Relaxed structures: Fm-3m CaF2(110) on I4/mmm RbAgO(110)

4 cells of CaF2(110) on 2 of RbAgO(110), with [1-10] along [1-1-1]; the film is strained by +1.1% and −3.9% in the plane and +1.3% along its normal. The learned potential PET-MAD placed the film on the substrate, for up to three pairs of terminations. DFT then relaxed up to 6 Å on each side of the interface, with the rest of the substrate held and the rest of the film rigid, and the same atoms of each slab alone.

The interface (24 Ag, 40 Ca, 80 F, 24 O and 24 Rb atoms), relaxed in r2SCAN+rVV10:
192
Lattice="-2.8728 7.0481 0 -8.6185 -7.0481 0 0 0 51.84" pbc="T T F"
Rb -8.615 -4.753 6.733
Rb -5.739 -2.295 6.734
Rb -5.742 2.295 6.733
Rb -2.866 4.753 6.734
Ag -8.615 0 7.039
Ag -2.87 0 7.039
O -8.611 -2.053 7.062
O -2.865 -2.053 7.062
O -8.617 2.053 7.066
O -2.871 2.053 7.066
Ag -8.613 -2.065 9.108
Ag -2.868 -2.065 9.108
Ag -8.617 2.071 9.11
Ag -2.871 2.071 9.11
O -8.618 -2.046 11.156
O -2.873 -2.046 11.156
Ag -8.618 0 11.165
Ag -2.873 0 11.165
O -8.618 2.046 11.156
O -2.873 2.046 11.156
Rb -8.618 -4.84 11.319
Rb -5.746 -2.209 11.319
Rb -5.746 2.209 11.319
Rb -2.873 4.84 11.319
Rb -8.618 -2.209 13.95
Rb -2.873 -2.209 13.95
Rb -8.618 2.209 13.95
Rb -2.873 2.209 13.95
O -8.618 -5.002 14.112
O -5.746 -2.046 14.112
Ag -5.746 0 14.103
Ag 0 0 14.103
O -5.746 2.046 14.112
O -2.873 5.002 14.112
Ag -8.618 -4.993 16.158
Ag -5.746 -2.055 16.158
Ag -5.746 2.055 16.158
Ag -2.873 4.993 16.158
O -8.618 -5.002 18.204
O -5.746 -2.046 18.204
Ag -5.746 0 18.214
Ag 0 0 18.214
O -5.746 2.046 18.204
O -2.873 5.002 18.204
Rb -8.618 -2.209 18.367
Rb -2.873 -2.209 18.367
Rb -8.618 2.209 18.367
Rb -2.873 2.209 18.367
Rb -8.618 -4.84 20.998
Rb -5.746 -2.209 20.998
Rb -5.746 2.209 20.998
Rb -2.873 4.84 20.998
O -8.591 -2.113 21.158
O -2.861 -1.992 21.235
Ag -8.608 -0.066 21.201
Ag -2.883 0.067 21.201
O -8.631 1.993 21.232
O -2.901 2.114 21.158
Ag -8.293 -2.389 23.172
Ag -3.194 2.392 23.171
Ag -2.675 -1.85 23.279
Ag -8.815 1.854 23.278
Ag -8.406 -0.449 25.041
Ag -3.076 0.456 25.042
Rb -8.88 -5.105 25.233
O -8.053 -2.499 25.22
O -3.431 2.505 25.22
Rb -2.602 5.112 25.232
O -2.538 -1.511 25.299
O -8.948 1.515 25.298
Rb -5.296 -2.043 25.543
Rb -6.199 2.106 25.522
F -7.032 -0.326 27.459
F -4.449 0.328 27.457
F -5.625 -3.749 27.573
Ca -7.719 -2.531 27.622
F -9.599 -1.188 27.56
Ca -2.463 -1.053 27.629
Ca -9.015 1.059 27.626
F -1.881 1.194 27.56
Ca -3.765 2.534 27.622
F -5.852 3.758 27.582
F -8.066 -4.769 27.666
F -3.413 4.773 27.664
Ca -5.741 0.003 29.437
Ca -9.321 -5.305 29.522
Ca -4.305 -3.521 29.48
F -8.845 -3.013 29.529
F -6.342 -2.173 29.496
Ca -10.778 -1.738 29.521
F -3.775 -1.32 29.48
F -1.252 -0.492 29.546
F -10.228 0.497 29.546
F -7.707 1.327 29.479
F -5.139 2.177 29.497
F -2.637 3.018 29.528
F -5.561 -3.918 31.425
Ca -7.54 -2.617 31.45
F -6.998 -0.384 31.428
F -4.483 0.389 31.429
Ca -3.941 2.622 31.449
F -5.92 3.924 31.425
F -8.076 -4.845 31.451
F -9.514 -1.323 31.459
Ca -2.514 -0.894 31.457
Ca -8.968 0.899 31.457
F -1.967 1.329 31.459
F -3.405 4.85 31.451
Ca -9.332 -5.284 33.38
F -8.791 -3.053 33.38
F -6.28 -2.228 33.38
Ca -10.768 -1.759 33.38
F -3.763 -1.291 33.38
F -1.253 -0.466 33.38
Ca -5.741 0.003 33.38
F -10.227 0.471 33.38
F -7.717 1.296 33.38
F -5.2 2.233 33.38
F -2.689 3.058 33.38
Ca -7.177 3.527 33.38
F -8.076 -4.871 35.324
F -5.559 -3.934 35.324
Ca -7.536 -2.64 35.324
F -9.512 -1.347 35.324
Ca -2.509 -0.878 35.324
F -6.995 -0.41 35.324
F -4.485 0.415 35.324
Ca -8.973 0.884 35.324
F -1.968 1.352 35.324
Ca -3.945 2.646 35.324
F -5.921 3.939 35.324
F -3.404 4.876 35.324
Ca -9.332 -5.284 37.268
F -8.791 -3.053 37.268
F -6.28 -2.228 37.268
Ca -10.768 -1.759 37.268
F -3.763 -1.291 37.268
F -1.253 -0.466 37.268
Ca -5.741 0.003 37.268
F -10.227 0.471 37.268
F -7.717 1.296 37.268
F -5.2 2.233 37.268
F -2.689 3.058 37.268
Ca -7.177 3.527 37.268
F -8.076 -4.871 39.212
F -5.559 -3.934 39.212
Ca -7.536 -2.64 39.212
F -9.512 -1.347 39.212
Ca -2.509 -0.878 39.212
F -6.995 -0.41 39.212
F -4.485 0.415 39.212
Ca -8.973 0.884 39.212
F -1.968 1.352 39.212
Ca -3.945 2.646 39.212
F -5.921 3.939 39.212
F -3.404 4.876 39.212
Ca -9.332 -5.284 41.135
Ca -10.768 -1.76 41.135
Ca -5.741 0.002 41.135
Ca -7.177 3.526 41.135
F -8.786 -3.052 41.166
F -6.28 -2.23 41.166
F -3.759 -1.29 41.166
F -1.253 -0.468 41.166
F -10.223 0.472 41.166
F -7.717 1.294 41.166
F -5.195 2.234 41.166
F -2.689 3.056 41.166
F -8.074 -4.868 43.077
F -5.565 -3.944 43.078
F -9.511 -1.344 43.077
F -7.001 -0.42 43.078
F -4.483 0.418 43.077
F -1.974 1.342 43.078
F -5.92 3.942 43.077
F -3.41 4.867 43.078
Ca -7.537 -2.644 43.173
Ca -2.51 -0.882 43.173
Ca -8.974 0.88 43.173
Ca -3.946 2.642 43.173
Ca -9.333 -5.289 44.884
Ca -10.769 -1.765 44.884
Ca -5.742 -0.003 44.884
Ca -7.178 3.521 44.884
F -8.852 -3.061 45.06
F -6.217 -2.227 45.066
F -3.825 -1.299 45.06
F -1.19 -0.465 45.066
F -10.288 0.463 45.06
F -7.654 1.297 45.066
F -5.261 2.225 45.06
F -2.626 3.059 45.066

The strained slab of Fm-3m CaF2(110) alone (40 Ca and 80 F atoms), relaxed in r2SCAN+rVV10:
120
Lattice="-2.8728 7.0481 0 -8.6185 -7.0481 0 0 0 30.72" pbc="T T F"
F -8.02 -4.864 6.618
F -5.619 -3.939 6.618
F -9.455 -1.339 6.617
F -7.057 -0.415 6.62
F -4.427 0.423 6.618
F -2.03 1.347 6.619
F -5.866 3.946 6.617
F -3.464 4.872 6.618
Ca -7.538 -2.64 6.779
Ca -2.51 -0.878 6.779
Ca -8.974 0.885 6.779
Ca -3.947 2.647 6.779
Ca -9.334 -5.282 8.498
Ca -4.306 -3.52 8.498
Ca -10.77 -1.758 8.497
Ca -5.742 0.004 8.498
F -8.797 -3.059 8.59
F -6.279 -2.219 8.59
F -3.769 -1.297 8.59
F -1.252 -0.457 8.59
F -10.233 0.465 8.59
F -7.716 1.306 8.59
F -5.205 2.227 8.59
F -2.688 3.067 8.59
F -8.079 -4.867 10.499
F -5.559 -3.933 10.499
Ca -7.538 -2.638 10.53
F -9.515 -1.343 10.499
Ca -2.51 -0.876 10.53
F -6.996 -0.409 10.499
F -4.488 0.419 10.499
Ca -8.974 0.886 10.53
F -1.968 1.353 10.499
Ca -3.947 2.648 10.53
F -5.924 3.943 10.499
F -3.405 4.877 10.499
Ca -9.333 -5.28 12.445
Ca -4.306 -3.518 12.445
F -8.793 -3.05 12.445
F -6.282 -2.225 12.445
Ca -10.77 -1.756 12.445
F -3.765 -1.288 12.445
F -1.255 -0.463 12.445
Ca -5.742 0.006 12.445
F -10.229 0.474 12.445
F -7.719 1.299 12.445
F -5.202 2.237 12.445
F -2.691 3.061 12.445
F -8.078 -4.868 14.389
F -5.561 -3.931 14.389
Ca -7.538 -2.637 14.389
F -9.514 -1.344 14.389
Ca -2.51 -0.875 14.389
F -6.997 -0.407 14.389
F -4.487 0.418 14.389
Ca -8.974 0.887 14.389
F -1.97 1.355 14.389
Ca -3.947 2.649 14.389
F -5.923 3.942 14.389
F -3.406 4.88 14.389
Ca -9.333 -5.28 16.334
Ca -4.306 -3.518 16.334
F -8.793 -3.05 16.333
F -6.282 -2.225 16.334
Ca -10.77 -1.756 16.334
F -3.765 -1.288 16.333
F -1.255 -0.463 16.334
Ca -5.742 0.006 16.334
F -10.229 0.474 16.333
F -7.719 1.299 16.334
F -5.202 2.237 16.333
F -2.691 3.061 16.334
F -8.078 -4.868 18.278
F -5.561 -3.931 18.277
Ca -7.538 -2.637 18.278
F -9.514 -1.344 18.278
Ca -2.51 -0.875 18.278
F -6.997 -0.407 18.277
F -4.487 0.418 18.278
Ca -8.974 0.887 18.278
F -1.97 1.355 18.277
Ca -3.947 2.649 18.278
F -5.923 3.942 18.278
F -3.406 4.88 18.277
Ca -9.334 -5.281 20.201
Ca -4.306 -3.519 20.201
F -8.788 -3.049 20.231
F -6.282 -2.227 20.232
Ca -10.77 -1.757 20.201
F -3.76 -1.287 20.231
F -1.255 -0.465 20.232
Ca -5.742 0.005 20.201
F -10.224 0.475 20.231
F -7.718 1.297 20.232
F -5.197 2.237 20.231
F -2.691 3.059 20.232
F -8.076 -4.865 22.142
F -5.566 -3.941 22.143
F -9.512 -1.341 22.142
F -7.003 -0.417 22.143
F -4.485 0.421 22.142
F -1.975 1.346 22.143
F -5.921 3.945 22.142
F -3.412 4.87 22.143
Ca -7.539 -2.641 22.238
Ca -2.512 -0.879 22.238
Ca -8.976 0.883 22.238
Ca -3.948 2.645 22.238
Ca -9.335 -5.286 23.949
Ca -10.771 -1.762 23.949
Ca -5.743 0 23.949
Ca -7.18 3.524 23.949
F -8.854 -3.058 24.125
F -6.219 -2.224 24.131
F -3.826 -1.296 24.125
F -1.191 -0.462 24.131
F -10.29 0.466 24.125
F -7.655 1.3 24.131
F -5.263 2.228 24.125
F -2.628 3.062 24.131
